Relaxed structures from a DFT study of the aqueous cleavage of the Si-O bond of Si(OH)2F-OSiH3 (a cluster model of SiO2) by HF2⁻; 3 further explicit waters

They can include metastable forms and fragments. Learned potentials proposed many of the starting structures.

The reactants' complex (3 F, 12 H, 6 O and 2 Si atoms, charge -1, singlet), relaxed in B3LYP-D4 in a continuum of water:
23
pbc="F F F"
O 0.392 0.163 -1.602
Si 0.926 1.411 -0.715
O 2.072 1.033 0.354
F 1.617 2.494 -1.692
O -0.344 2.147 -0.049
Si -1.939 2.518 0.108
F 1.937 -1.763 -2.118
F 2.21 -2.96 -0.179
O 1.646 -1.138 1.757
O -1.09 -1.049 1.985
O -1.893 -1.069 -0.637
H 1.023 -0.59 -1.841
H 1.936 0.21 0.925
H -2.497 1.766 1.256
H -2.052 3.973 0.362
H -2.669 2.165 -1.132
H 2.088 -2.405 -1.1
H 0.663 -1.14 1.871
H 1.834 -1.856 1.112
H -1.373 -0.193 2.342
H -1.424 -1.059 1.054
H -1.966 -1.969 -0.987
H -1.097 -0.686 -1.073

The products' complex (3 F, 12 H, 6 O and 2 Si atoms, charge -1, singlet), relaxed in B3LYP-D4 in a continuum of water:
23
pbc="F F F"
O -1.843 1.76 1.054
Si -1.038 0.783 2.036
O 0.551 0.939 2.133
F -1.428 -0.749 1.723
O 0.927 -1.554 -0.518
Si 1.009 -2.81 0.553
F -1.619 1.033 3.51
F 2.006 0.631 0.142
O -1.361 1.784 -1.481
O -1.372 -0.937 -1.86
O 1.294 2.437 -1.597
H -1.647 1.792 0.053
H 1.161 0.836 1.32
H -0.277 -3.545 0.49
H 2.105 -3.743 0.183
H 1.252 -2.319 1.931
H 1.394 -0.687 -0.287
H -0.412 2.045 -1.591
H -1.384 0.817 -1.688
H -0.556 -1.194 -1.365
H -2.104 -1.294 -1.335
H 1.714 2.228 -2.444
H 1.626 1.746 -0.961

An intermediate (3 F, 12 H, 6 O and 2 Si atoms, charge -1, singlet), relaxed in B3LYP-D4 in a continuum of water:
23
pbc="F F F"
O 1.455 0.416 0.707
Si 0.881 0.845 -0.818
O -0.368 1.962 -0.964
F 2.058 2.086 -0.948
O 1.487 0.091 -2.17
Si 1.099 -1.267 -3.014
F -0.331 -0.377 -0.632
F -1.151 -1.69 3.215
O -2.204 1.87 1.088
O -0.372 -2.772 0.745
O -0.446 0.523 2.655
H 2.227 0.932 0.984
H -0.06 2.872 -1.085
H -0.276 -1.191 -3.566
H 1.221 -2.484 -2.174
H 2.059 -1.366 -4.14
H -0.855 -0.715 2.974
H -2.961 1.331 0.814
H -1.619 1.914 0.293
H -0.659 -2.493 1.636
H -0.315 -1.935 0.245
H 0.293 0.446 1.997
H -1.163 1.001 2.157
